Relaxed structures from a DFT study of the hcp Re(0001) / fcc Cu(111) junction

They can include metastable forms and reference structures, such as a clean host or a free molecule. Learned potentials proposed many of the starting structures, and made any amorphous part.

The stack (Cu80Re65), relaxed in r2SCAN under constraints:
145
Lattice="10.0293 0 0 -5.0146 8.6856 0 0 0 33" pbc="T T F"
Re 5.786 0.223 6.5
Re 3.086 0.891 6.5
Re 0.386 1.559 6.5
Re 7.715 2.227 6.5
Re 5.015 2.895 6.5
Re 2.314 3.563 6.5
Re -0.386 4.231 6.5
Re 6.943 4.9 6.5
Re 4.243 5.568 6.5
Re 1.543 6.236 6.5
Re -1.157 6.904 6.5
Re -3.857 7.572 6.5
Re 3.472 8.24 6.5
Re 0 0 8.718
Re 7.329 0.668 8.718
Re 4.629 1.336 8.718
Re 1.929 2.004 8.718
Re -0.771 2.672 8.718
Re 6.558 3.341 8.718
Re 3.857 4.009 8.718
Re 1.157 4.677 8.718
Re -1.543 5.345 8.718
Re 5.786 6.013 8.718
Re 3.086 6.681 8.718
Re 0.386 7.349 8.718
Re -2.314 8.017 8.718
Re 5.788 0.223 10.93
Re 3.081 0.894 10.932
Re 0.381 1.561 10.93
Re 7.713 2.224 10.934
Re 5.012 2.891 10.934
Re 2.312 3.565 10.938
Re -0.385 4.231 10.931
Re 6.942 4.894 10.929
Re 4.242 5.563 10.935
Re 1.548 6.238 10.932
Re -1.157 6.905 10.93
Re -3.862 7.571 10.929
Re 3.471 8.24 10.933
Re 0.007 0.009 13.196
Re 7.332 0.665 13.203
Re 4.62 1.33 13.196
Re 1.925 2.02 13.204
Re -0.771 2.688 13.2
Re 6.545 3.336 13.197
Re 3.852 4.002 13.211
Re 1.165 4.689 13.206
Re -1.545 5.348 13.185
Re 5.79 6.012 13.189
Re 3.105 6.674 13.202
Re 0.394 7.347 13.191
Re -2.313 8.019 13.18
Re 5.78 0.228 15.35
Re 2.996 0.877 15.32
Re 0.322 1.577 15.347
Re 7.713 2.218 15.344
Re 5.007 2.81 15.342
Re 2.269 3.593 15.342
Re -0.378 4.301 15.333
Re 6.985 4.858 15.329
Re 4.324 5.505 15.334
Re 1.605 6.32 15.339
Re -1.153 6.936 15.305
Re -3.865 7.542 15.319
Re 3.503 8.251 15.346
Cu -1.334 5.602 17.549
Cu -2.456 7.86 17.531
Cu 1.423 1.278 17.64
Cu 8.767 1.28 17.594
Cu 3.932 1.396 17.625
Cu 6.306 1.437 17.605
Cu 0.045 3.301 17.639
Cu 7.507 3.541 17.613
Cu 6.16 5.822 17.569
Cu -0.026 7.77 17.586
Cu 2.35 7.84 17.62
Cu 4.931 7.891 17.605
Cu 5.001 3.723 17.696
Cu 1.103 5.472 17.665
Cu 3.547 5.752 17.713
Cu 2.583 3.457 17.827
Cu 0.004 1.994 19.72
Cu 5.022 2.109 19.723
Cu 7.529 2.068 19.702
Cu -1.239 4.213 19.682
Cu 6.286 4.267 19.722
Cu -2.522 6.4 19.655
Cu -0.047 6.394 19.695
Cu 4.973 6.405 19.705
Cu -3.778 8.532 19.684
Cu -1.275 8.574 19.671
Cu 1.197 8.604 19.695
Cu 3.705 8.55 19.699
Cu 2.52 2.019 19.782
Cu 1.229 4.189 19.779
Cu 3.751 4.264 19.81
Cu 2.415 6.408 19.756
Cu -0.023 0.591 21.788
Cu 2.483 0.593 21.801
Cu 4.985 0.624 21.784
Cu 7.497 0.615 21.783
Cu -1.261 2.781 21.785
Cu 1.234 2.768 21.817
Cu 3.748 2.785 21.82
Cu 6.264 2.792 21.794
Cu -2.506 4.96 21.783
Cu -0.02 4.961 21.798
Cu 2.48 4.96 21.825
Cu 5.013 4.961 21.815
Cu -3.777 7.115 21.779
Cu -1.278 7.131 21.777
Cu 1.215 7.143 21.799
Cu 3.734 7.121 21.794
Cu 1.235 1.341 23.866
Cu 3.743 1.341 23.866
Cu 6.25 1.341 23.866
Cu 8.757 1.341 23.866
Cu -0.018 3.513 23.866
Cu 2.489 3.513 23.866
Cu 4.996 3.513 23.866
Cu 7.504 3.513 23.866
Cu -1.272 5.684 23.866
Cu 1.235 5.684 23.866
Cu 3.743 5.684 23.866
Cu 6.25 5.684 23.866
Cu -2.526 7.856 23.866
Cu -0.018 7.856 23.866
Cu 2.489 7.856 23.866
Cu 4.996 7.856 23.866
Cu -0.018 2.065 25.943
Cu 2.489 2.065 25.943
Cu 4.996 2.065 25.943
Cu 7.504 2.065 25.943
Cu -1.272 4.237 25.943
Cu 1.235 4.237 25.943
Cu 3.743 4.237 25.943
Cu 6.25 4.237 25.943
Cu -2.526 6.408 25.943
Cu -0.018 6.408 25.943
Cu 2.489 6.408 25.943
Cu 4.996 6.408 25.943
Cu -3.779 8.579 25.943
Cu -1.272 8.579 25.943
Cu 1.235 8.579 25.943
Cu 3.743 8.579 25.943

The stack (Cu80Re65), relaxed in r2SCAN under constraints:
145
Lattice="10.0293 0 0 -5.0146 8.6856 0 0 0 33" pbc="T T F"
Re 5.786 0.223 6.5
Re 3.086 0.891 6.5
Re 0.386 1.559 6.5
Re 7.715 2.227 6.5
Re 5.015 2.895 6.5
Re 2.314 3.563 6.5
Re -0.386 4.231 6.5
Re 6.943 4.9 6.5
Re 4.243 5.568 6.5
Re 1.543 6.236 6.5
Re -1.157 6.904 6.5
Re -3.857 7.572 6.5
Re 3.472 8.24 6.5
Re 0 0 8.718
Re 7.329 0.668 8.718
Re 4.629 1.336 8.718
Re 1.929 2.004 8.718
Re -0.771 2.672 8.718
Re 6.558 3.341 8.718
Re 3.857 4.009 8.718
Re 1.157 4.677 8.718
Re -1.543 5.345 8.718
Re 5.786 6.013 8.718
Re 3.086 6.681 8.718
Re 0.386 7.349 8.718
Re -2.314 8.017 8.718
Re 5.785 0.222 10.938
Re 3.084 0.889 10.933
Re 0.38 1.562 10.939
Re 7.713 2.227 10.933
Re 5.013 2.889 10.931
Re 2.313 3.557 10.939
Re -0.382 4.233 10.938
Re 6.945 4.898 10.931
Re 4.24 5.564 10.931
Re 1.544 6.235 10.933
Re -1.154 6.905 10.93
Re -3.86 7.574 10.931
Re 3.467 8.242 10.93
Re -0.003 0.008 13.193
Re 7.332 0.683 13.203
Re 4.617 1.333 13.201
Re 1.913 1.999 13.205
Re -0.771 2.693 13.207
Re 6.555 3.347 13.192
Re 3.855 4.003 13.193
Re 1.173 4.669 13.207
Re -1.535 5.348 13.194
Re 5.787 6.015 13.175
Re 3.093 6.684 13.192
Re 0.398 7.342 13.202
Re -2.315 8.014 13.191
Re 5.787 0.223 15.338
Re 3.049 0.836 15.345
Re 0.277 1.557 15.335
Re 7.683 2.285 15.346
Re 5.039 2.856 15.345
Re 2.368 3.472 15.336
Re -0.338 4.329 15.336
Re 6.966 4.941 15.309
Re 4.271 5.524 15.31
Re 1.611 6.236 15.346
Re -1.139 6.948 15.345
Re -3.906 7.569 15.307
Re 3.429 8.236 15.346
Cu 5.8 6.011 17.53
Cu 5.855 1.65 17.595
Cu 7.014 3.713 17.598
Cu 4.459 3.988 17.594
Cu -1.801 5.852 17.59
Cu 3.204 6.115 17.597
Cu 1.993 8.147 17.596
Cu -2.844 8.199 17.592
Cu -0.478 8.234 17.597
Cu 4.717 8.187 17.59
Cu 8.413 1.485 17.651
Cu 1.002 1.698 17.735
Cu 3.405 1.849 17.652
Cu -0.533 3.636 17.742
Cu 1.914 4.002 17.748
Cu 0.577 6.007 17.657
Cu -0.413 0.94 19.731
Cu 4.56 0.941 19.703
Cu 7.05 0.936 19.702
Cu 5.749 3.114 19.681
Cu 3.273 3.159 19.736
Cu -3.003 5.249 19.682
Cu -0.495 5.241 19.736
Cu 4.53 5.331 19.682
Cu -1.691 7.41 19.679
Cu -4.18 7.45 19.679
Cu 0.784 7.466 19.704
Cu 3.32 7.505 19.679
Cu 2.11 0.923 19.75
Cu -1.768 3.066 19.753
Cu 0.789 3.111 19.801
Cu 2.024 5.352 19.756
Cu 0.8 0.207 21.795
Cu 3.31 0.194 21.797
Cu 5.802 0.214 21.791
Cu 8.313 0.225 21.786
Cu -0.475 2.383 21.815
Cu 2.048 2.379 21.816
Cu 4.538 2.383 21.788
Cu 7.03 2.383 21.797
Cu -1.734 4.55 21.797
Cu 0.788 4.565 21.816
Cu 3.294 4.572 21.798
Cu 5.789 4.558 21.775
Cu -2.967 6.717 21.775
Cu -0.459 6.72 21.788
Cu 4.555 6.74 21.775
Cu 2.051 6.752 21.799
Cu 0.787 1.656 23.864
Cu 3.294 1.656 23.864
Cu 5.802 1.656 23.864
Cu 8.309 1.656 23.864
Cu -0.467 3.828 23.864
Cu 2.041 3.828 23.864
Cu 4.548 3.828 23.864
Cu 7.055 3.828 23.864
Cu -1.72 5.999 23.864
Cu 0.787 5.999 23.864
Cu 3.294 5.999 23.864
Cu 5.802 5.999 23.864
Cu -2.974 8.17 23.864
Cu -0.467 8.17 23.864
Cu 2.041 8.17 23.864
Cu 4.548 8.17 23.864
Cu -0.467 0.932 25.94
Cu 2.041 0.932 25.94
Cu 4.548 0.932 25.94
Cu 7.055 0.932 25.94
Cu -1.72 3.104 25.94
Cu 0.787 3.104 25.94
Cu 3.294 3.104 25.94
Cu 5.802 3.104 25.94
Cu -2.974 5.275 25.94
Cu -0.467 5.275 25.94
Cu 2.041 5.275 25.94
Cu 4.548 5.275 25.94
Cu -4.228 7.447 25.94
Cu -1.72 7.447 25.94
Cu 0.787 7.447 25.94
Cu 3.294 7.447 25.94

The stack (Cu79Re65), relaxed in r2SCAN under constraints:
144
Lattice="10.0293 0 0 -5.0146 8.6856 0 0 0 33" pbc="T T F"
Re 5.786 0.223 6.5
Re 3.086 0.891 6.5
Re 0.386 1.559 6.5
Re 7.715 2.227 6.5
Re 5.015 2.895 6.5
Re 2.314 3.563 6.5
Re -0.386 4.231 6.5
Re 6.943 4.9 6.5
Re 4.243 5.568 6.5
Re 1.543 6.236 6.5
Re -1.157 6.904 6.5
Re -3.857 7.572 6.5
Re 3.472 8.24 6.5
Re 0 0 8.718
Re 7.329 0.668 8.718
Re 4.629 1.336 8.718
Re 1.929 2.004 8.718
Re -0.771 2.672 8.718
Re 6.558 3.341 8.718
Re 3.857 4.009 8.718
Re 1.157 4.677 8.718
Re -1.543 5.345 8.718
Re 5.786 6.013 8.718
Re 3.086 6.681 8.718
Re 0.386 7.349 8.718
Re -2.314 8.017 8.718
Re 5.786 0.226 10.923
Re 3.08 0.89 10.923
Re 0.382 1.556 10.93
Re 7.713 2.229 10.931
Re 5.006 2.904 10.94
Re 2.315 3.566 10.939
Re -0.385 4.229 10.931
Re 6.937 4.899 10.938
Re 4.242 5.567 10.936
Re 1.553 6.237 10.939
Re -1.157 6.899 10.923
Re -3.863 7.56 10.94
Re 3.473 8.235 10.938
Re 7.338 0.66 13.183
Re 4.626 1.338 13.167
Re 1.934 2.018 13.185
Re -0.771 2.674 13.204
Re 6.543 3.332 13.189
Re 3.852 4.038 13.245
Re 1.155 4.696 13.191
Re -1.555 5.344 13.184
Re 5.766 5.997 13.243
Re 3.112 6.674 13.246
Re 0.388 7.354 13.167
Re -2.312 8.016 13.167
Re -4.999 8.68 13.192
Re 5.777 0.256 15.296
Re 3.06 0.867 15.298
Re 0.397 1.557 15.339
Re 7.705 2.22 15.337
Re 4.926 2.87 15.308
Re 2.221 3.584 15.338
Re -0.39 4.245 15.339
Re 6.972 4.808 15.338
Re 1.565 6.325 15.308
Re -1.125 6.893 15.298
Re -3.792 7.508 15.308
Re 3.535 8.314 15.34
Re 4.242 5.569 15.539
Cu 4.367 1.249 17.523
Cu 0.443 7.622 17.524
Cu -2.105 7.835 17.523
Cu 6.778 1.143 17.564
Cu 9.15 1.248 17.576
Cu 1.793 1.29 17.566
Cu 0.517 3.293 17.575
Cu -1.952 3.479 17.575
Cu 3.309 3.469 17.595
Cu 5.715 3.527 17.606
Cu 1.738 5.314 17.607
Cu -0.853 5.585 17.567
Cu 6.53 5.81 17.595
Cu 2.894 7.425 17.596
Cu 5.277 7.866 17.607
Cu 8.013 0.44 19.633
Cu 3.016 0.535 19.63
Cu 5.515 0.464 19.63
Cu 0.493 0.553 19.646
Cu 6.791 2.64 19.644
Cu 1.788 2.712 19.632
Cu 0.434 4.828 19.646
Cu -2.083 4.87 19.633
Cu -0.812 7.022 19.631
Cu -0.77 2.674 19.655
Cu 4.314 2.668 19.66
Cu 3.009 4.85 19.666
Cu 5.484 4.859 19.666
Cu 1.698 6.96 19.662
Cu 4.239 6.997 19.667
Cu -3.307 7.078 19.662
Cu 5.511 1.929 21.728
Cu 8.013 1.929 21.722
Cu 0.493 1.96 21.723
Cu 3 1.952 21.722
Cu -0.788 4.118 21.723
Cu 1.727 4.126 21.728
Cu 4.244 4.114 21.731
Cu 6.748 4.104 21.727
Cu -2.035 6.293 21.723
Cu 0.463 6.286 21.729
Cu 2.988 6.289 21.732
Cu 5.499 6.289 21.732
Cu 1.739 8.447 21.722
Cu -3.271 8.478 21.729
Cu -0.77 8.459 21.716
Cu 4.256 8.463 21.728
Cu 1.737 1.216 23.795
Cu 4.244 1.216 23.795
Cu 6.751 1.216 23.795
Cu 9.259 1.216 23.795
Cu 0.483 3.387 23.795
Cu 2.99 3.387 23.795
Cu 5.498 3.387 23.795
Cu 8.005 3.387 23.795
Cu -0.771 5.559 23.795
Cu 1.737 5.559 23.795
Cu 4.244 5.559 23.795
Cu 6.751 5.559 23.795
Cu -2.024 7.73 23.795
Cu 0.483 7.73 23.795
Cu 2.99 7.73 23.795
Cu 5.498 7.73 23.795
Cu 0.483 0.492 25.871
Cu 2.99 0.492 25.871
Cu 5.498 0.492 25.871
Cu 8.005 0.492 25.871
Cu -0.771 2.663 25.871
Cu 1.737 2.663 25.871
Cu 4.244 2.663 25.871
Cu 6.751 2.663 25.871
Cu -2.024 4.835 25.871
Cu 0.483 4.835 25.871
Cu 2.99 4.835 25.871
Cu 5.498 4.835 25.871
Cu -3.278 7.006 25.871
Cu -0.771 7.006 25.871
Cu 1.737 7.006 25.871
Cu 4.244 7.006 25.871

The stack (Cu78Re65), relaxed in r2SCAN under constraints:
143
Lattice="10.0293 0 0 -5.0146 8.6856 0 0 0 33" pbc="T T F"
Re 5.786 0.223 6.5
Re 3.086 0.891 6.5
Re 0.386 1.559 6.5
Re 7.715 2.227 6.5
Re 5.015 2.895 6.5
Re 2.314 3.563 6.5
Re -0.386 4.231 6.5
Re 6.943 4.9 6.5
Re 4.243 5.568 6.5
Re 1.543 6.236 6.5
Re -1.157 6.904 6.5
Re -3.857 7.572 6.5
Re 3.472 8.24 6.5
Re 0 0 8.718
Re 7.329 0.668 8.718
Re 4.629 1.336 8.718
Re 1.929 2.004 8.718
Re -0.771 2.672 8.718
Re 6.558 3.341 8.718
Re 3.857 4.009 8.718
Re 1.157 4.677 8.718
Re -1.543 5.345 8.718
Re 5.786 6.013 8.718
Re 3.086 6.681 8.718
Re 0.386 7.349 8.718
Re -2.314 8.017 8.718
Re 5.797 0.221 10.932
Re 3.081 0.888 10.935
Re 0.379 1.549 10.943
Re 7.717 2.225 10.935
Re 5.013 2.894 10.913
Re 2.306 3.553 10.932
Re -0.39 4.23 10.931
Re 6.936 4.91 10.932
Re 4.241 5.571 10.935
Re 1.544 6.233 10.931
Re -1.158 6.907 10.931
Re -3.865 7.581 10.943
Re 3.481 8.239 10.943
Re 7.35 0.668 13.213
Re 4.626 1.337 13.159
Re 1.915 1.988 13.213
Re -0.754 2.664 13.203
Re 6.561 3.341 13.159
Re 3.857 4.014 13.159
Re 1.166 4.677 13.189
Re -1.549 5.339 13.187
Re 5.776 6.035 13.212
Re 3.085 6.704 13.204
Re 0.381 7.36 13.188
Re -2.333 8.009 13.201
Re 0 0.002 13.309
Re 5.818 0.265 15.301
Re 3.147 0.849 15.291
Re 7.719 2.302 15.291
Re 5.013 2.895 15.285
Re 2.333 3.514 15.302
Re -0.374 4.273 15.332
Re 6.888 4.908 15.301
Re 4.175 5.535 15.291
Re 1.501 6.229 15.332
Re -1.132 6.874 15.331
Re 0.367 1.604 15.436
Re -3.813 7.567 15.435
Re 3.443 8.203 15.436
Cu 0 0.005 17.525
Cu 7.58 1.096 17.519
Cu 4.892 1.435 17.498
Cu 2.174 1.577 17.519
Cu -1.227 3.309 17.543
Cu 6.34 3.52 17.497
Cu 3.812 3.734 17.497
Cu -0.002 5.792 17.546
Cu 2.762 5.971 17.543
Cu 5.29 6.02 17.519
Cu -1.539 8.095 17.543
Cu 1.196 3.764 17.556
Cu -2.357 5.769 17.555
Cu 1.158 7.843 17.556
Cu 1.249 0.701 19.607
Cu 6.227 0.717 19.58
Cu 8.799 0.734 19.608
Cu 3.709 0.751 19.596
Cu 7.525 2.84 19.596
Cu 0.05 2.872 19.597
Cu 2.52 2.937 19.579
Cu 5.015 2.897 19.58
Cu -1.223 5.003 19.592
Cu 6.297 5.037 19.578
Cu 1.296 5.128 19.592
Cu 3.81 5.1 19.595
Cu -2.555 7.209 19.596
Cu -0.073 7.247 19.593
Cu 2.504 7.295 19.597
Cu 4.994 7.257 19.607
Cu 5.002 0 21.669
Cu 7.514 0.013 21.674
Cu -1.243 2.175 21.677
Cu 1.27 2.167 21.674
Cu 3.762 2.174 21.67
Cu 6.263 2.167 21.669
Cu 0.016 4.34 21.67
Cu 2.516 4.349 21.669
Cu 5.019 4.336 21.669
Cu 7.526 4.328 21.669
Cu -1.262 6.497 21.67
Cu 1.245 6.527 21.67
Cu 3.749 6.518 21.677
Cu 6.258 6.497 21.673
Cu -2.508 8.67 21.676
Cu 5.014 8.683 21.681
Cu 0 1.439 23.74
Cu 2.507 1.439 23.74
Cu 5.015 1.439 23.74
Cu 7.522 1.439 23.74
Cu -1.254 3.611 23.74
Cu 1.254 3.611 23.74
Cu 3.761 3.611 23.74
Cu 6.268 3.611 23.74
Cu -2.507 5.782 23.74
Cu 0 5.782 23.74
Cu 2.507 5.782 23.74
Cu 5.015 5.782 23.74
Cu -3.761 7.954 23.74
Cu -1.254 7.954 23.74
Cu 1.254 7.954 23.74
Cu 3.761 7.954 23.74
Cu 1.254 0.716 25.817
Cu 3.761 0.716 25.817
Cu 6.268 0.716 25.817
Cu 8.776 0.716 25.817
Cu 0 2.887 25.817
Cu 2.507 2.887 25.817
Cu 5.015 2.887 25.817
Cu 7.522 2.887 25.817
Cu -1.254 5.058 25.817
Cu 1.254 5.058 25.817
Cu 3.761 5.058 25.817
Cu 6.268 5.058 25.817
Cu -2.507 7.23 25.817
Cu 0 7.23 25.817
Cu 2.507 7.23 25.817
Cu 5.015 7.23 25.817

The stack (Cu79Re65), relaxed in r2SCAN under constraints:
144
Lattice="10.0293 0 0 -5.0146 8.6856 0 0 0 33" pbc="T T F"
Re 5.786 0.223 6.5
Re 3.086 0.891 6.5
Re 0.386 1.559 6.5
Re 7.715 2.227 6.5
Re 5.015 2.895 6.5
Re 2.314 3.563 6.5
Re -0.386 4.231 6.5
Re 6.943 4.9 6.5
Re 4.243 5.568 6.5
Re 1.543 6.236 6.5
Re -1.157 6.904 6.5
Re -3.857 7.572 6.5
Re 3.472 8.24 6.5
Re 0 0 8.718
Re 7.329 0.668 8.718
Re 4.629 1.336 8.718
Re 1.929 2.004 8.718
Re -0.771 2.672 8.718
Re 6.558 3.341 8.718
Re 3.857 4.009 8.718
Re 1.157 4.677 8.718
Re -1.543 5.345 8.718
Re 5.786 6.013 8.718
Re 3.086 6.681 8.718
Re 0.386 7.349 8.718
Re -2.314 8.017 8.718
Re 5.787 0.217 10.938
Re 3.086 0.894 10.923
Re 0.379 1.558 10.923
Re 7.711 2.224 10.931
Re 5.013 2.897 10.931
Re 2.306 3.571 10.94
Re -0.385 4.234 10.939
Re 6.944 4.897 10.931
Re 4.237 5.567 10.939
Re 1.541 6.234 10.936
Re -1.147 6.905 10.939
Re -3.857 7.567 10.923
Re 3.466 8.228 10.94
Re 7.346 0.663 13.191
Re 4.638 1.328 13.183
Re 1.926 2.006 13.167
Re -0.766 2.685 13.185
Re 6.558 3.342 13.203
Re 3.844 4 13.189
Re 1.153 4.706 13.245
Re -1.545 5.363 13.19
Re 5.774 6.012 13.183
Re 3.066 6.665 13.243
Re 0.413 7.342 13.245
Re -2.312 8.022 13.167
Re -5.011 8.684 13.167
Re 5.85 0.295 15.34
Re 3.077 0.923 15.297
Re 0.36 1.536 15.299
Re 7.726 2.225 15.339
Re 5.005 2.887 15.337
Re 2.226 3.537 15.309
Re -0.479 4.253 15.338
Re 6.94 4.912 15.339
Re 4.272 5.476 15.339
Re -1.135 6.993 15.308
Re -3.826 7.561 15.298
Re 3.538 8.176 15.309
Re 1.543 6.237 15.542
Cu 1.666 1.914 17.521
Cu -2.26 8.288 17.521
Cu -4.807 8.501 17.521
Cu 4.075 1.812 17.563
Cu 6.448 1.914 17.572
Cu -0.91 1.952 17.564
Cu -2.183 3.956 17.572
Cu 0.61 4.131 17.594
Cu 5.378 4.146 17.572
Cu 3.017 4.195 17.604
Cu -0.96 5.976 17.603
Cu -3.553 6.252 17.565
Cu 3.828 6.478 17.594
Cu 0.187 8.092 17.594
Cu 2.57 8.53 17.603
Cu 2.813 1.127 19.632
Cu 5.311 1.106 19.633
Cu 0.315 1.2 19.632
Cu 7.819 1.218 19.645
Cu 4.091 3.306 19.645
Cu -0.915 3.375 19.633
Cu -2.266 5.491 19.645
Cu 5.247 5.534 19.634
Cu -3.514 7.687 19.632
Cu 1.613 3.331 19.663
Cu 6.557 3.339 19.657
Cu 0.306 5.513 19.669
Cu 2.785 5.522 19.669
Cu -1.005 7.624 19.663
Cu 1.538 7.664 19.669
Cu 4.021 7.744 19.664
Cu -0.958 1.899 21.721
Cu 1.553 1.888 21.729
Cu 4.053 1.885 21.72
Cu 6.55 1.893 21.731
Cu -2.213 4.058 21.731
Cu 0.304 4.059 21.733
Cu 2.813 4.065 21.736
Cu 5.307 4.071 21.73
Cu -3.479 6.237 21.721
Cu -0.971 6.222 21.735
Cu 1.544 6.236 21.741
Cu 4.049 6.251 21.733
Cu -4.726 8.418 21.728
Cu -2.226 8.4 21.728
Cu 0.277 8.398 21.732
Cu 2.79 8.421 21.735
Cu 1.544 0.45 23.798
Cu 4.051 0.45 23.798
Cu 6.558 0.45 23.798
Cu 9.066 0.45 23.798
Cu 0.29 2.621 23.798
Cu 2.797 2.621 23.798
Cu 5.305 2.621 23.798
Cu 7.812 2.621 23.798
Cu -0.964 4.793 23.798
Cu 1.544 4.793 23.798
Cu 4.051 4.793 23.798
Cu 6.558 4.793 23.798
Cu -2.217 6.964 23.798
Cu 0.29 6.964 23.798
Cu 2.797 6.964 23.798
Cu 5.305 6.964 23.798
Cu 0.29 1.174 25.874
Cu 2.797 1.174 25.874
Cu 5.305 1.174 25.874
Cu 7.812 1.174 25.874
Cu -0.964 3.345 25.874
Cu 1.544 3.345 25.874
Cu 4.051 3.345 25.874
Cu 6.558 3.345 25.874
Cu -2.217 5.516 25.874
Cu 0.29 5.516 25.874
Cu 2.797 5.516 25.874
Cu 5.305 5.516 25.874
Cu -3.471 7.688 25.874
Cu -0.964 7.688 25.874
Cu 1.544 7.688 25.874
Cu 4.051 7.688 25.874

The stack (Cu77Re65), relaxed in r2SCAN under constraints:
142
Lattice="10.0293 0 0 -5.0146 8.6856 0 0 0 33" pbc="T T F"
Re 5.786 0.223 6.5
Re 3.086 0.891 6.5
Re 0.386 1.559 6.5
Re 7.715 2.227 6.5
Re 5.015 2.895 6.5
Re 2.314 3.563 6.5
Re -0.386 4.231 6.5
Re 6.943 4.9 6.5
Re 4.243 5.568 6.5
Re 1.543 6.236 6.5
Re -1.157 6.904 6.5
Re -3.857 7.572 6.5
Re 3.472 8.24 6.5
Re 0 0 8.718
Re 7.329 0.668 8.718
Re 4.629 1.336 8.718
Re 1.929 2.004 8.718
Re -0.771 2.672 8.718
Re 6.558 3.341 8.718
Re 3.857 4.009 8.718
Re 1.157 4.677 8.718
Re -1.543 5.345 8.718
Re 5.786 6.013 8.718
Re 3.086 6.681 8.718
Re 0.386 7.349 8.718
Re -2.314 8.017 8.718
Re 5.787 0.218 10.932
Re 3.086 0.89 10.931
Re 0.381 1.559 10.933
Re 7.713 2.224 10.933
Re 5.014 2.893 10.927
Re 2.31 3.562 10.927
Re -0.392 4.229 10.932
Re 6.94 4.9 10.932
Re 4.241 5.568 10.928
Re 1.54 6.233 10.932
Re -1.159 6.903 10.933
Re -3.859 7.576 10.932
Re 3.471 8.24 10.933
Re 0.001 0.003 13.217
Re 7.33 0.666 13.218
Re 4.637 1.331 13.199
Re 1.927 2.001 13.197
Re -0.775 2.673 13.217
Re 6.56 3.341 13.197
Re 3.857 4.009 13.185
Re 1.148 4.672 13.198
Re -1.546 5.347 13.209
Re 5.785 6.023 13.198
Re 3.083 6.685 13.197
Re 0.384 7.347 13.208
Re -2.313 8.018 13.208
Re 3.111 0.914 15.32
Re 0.39 1.579 15.341
Re 7.694 2.222 15.341
Re 5.012 2.899 15.316
Re 2.317 3.562 15.316
Re -0.415 4.239 15.35
Re 6.908 4.911 15.321
Re 4.238 5.565 15.316
Re 1.548 6.202 15.321
Re -1.16 6.904 15.349
Re -3.84 7.593 15.349
Re 3.484 8.226 15.341
Re 5.793 0.194 15.35
Cu 0.022 0.092 17.467
Cu 7.396 0.607 17.468
Cu 4.79 1.393 17.465
Cu 2.009 2.037 17.465
Cu -0.858 2.651 17.467
Cu 6.494 3.394 17.465
Cu 3.858 4.011 17.458
Cu 1.128 4.513 17.465
Cu -1.75 5.363 17.458
Cu 5.653 6.124 17.465
Cu 3.068 6.6 17.465
Cu 0.465 7.159 17.457
Cu -2.201 8.186 17.456
Cu 1.294 1.029 19.542
Cu 8.876 1.123 19.503
Cu 2.593 3.333 19.522
Cu 5.087 3.263 19.523
Cu 7.734 3.292 19.54
Cu 3.905 5.456 19.521
Cu 2.56 7.735 19.541
Cu 3.714 1.11 19.566
Cu 6.304 1.19 19.553
Cu 0.189 3.319 19.552
Cu 6.456 5.347 19.565
Cu 1.418 5.6 19.562
Cu 5.094 7.546 19.554
Cu -1.021 5.487 19.669
Cu -2.453 7.519 19.674
Cu 0.025 7.743 19.67
Cu 0.083 0.375 21.634
Cu 7.613 0.422 21.634
Cu 1.371 2.544 21.631
Cu -1.125 2.563 21.634
Cu 3.856 2.575 21.631
Cu 6.381 2.595 21.632
Cu 2.617 4.74 21.63
Cu 5.113 4.731 21.631
Cu 3.834 6.907 21.631
Cu 2.589 0.38 21.664
Cu 5.103 0.441 21.674
Cu -2.381 4.731 21.662
Cu 0.146 4.729 21.673
Cu -3.69 6.877 21.675
Cu -1.151 6.911 21.708
Cu 1.351 6.936 21.663
Cu 0.102 1.839 23.719
Cu 2.609 1.839 23.719
Cu 5.116 1.839 23.719
Cu 7.624 1.839 23.719
Cu -1.152 4.01 23.719
Cu 1.355 4.01 23.719
Cu 3.863 4.01 23.719
Cu 6.37 4.01 23.719
Cu -2.405 6.182 23.719
Cu 0.102 6.182 23.719
Cu 2.609 6.182 23.719
Cu 5.116 6.182 23.719
Cu -3.659 8.353 23.719
Cu -1.152 8.353 23.719
Cu 1.355 8.353 23.719
Cu 3.863 8.353 23.719
Cu 1.355 1.115 25.796
Cu 3.863 1.115 25.796
Cu 6.37 1.115 25.796
Cu 8.877 1.115 25.796
Cu 0.102 3.286 25.796
Cu 2.609 3.286 25.796
Cu 5.116 3.286 25.796
Cu 7.624 3.286 25.796
Cu -1.152 5.458 25.796
Cu 1.355 5.458 25.796
Cu 3.863 5.458 25.796
Cu 6.37 5.458 25.796
Cu -2.406 7.629 25.796
Cu 0.102 7.629 25.796
Cu 2.609 7.629 25.796
Cu 5.116 7.629 25.796
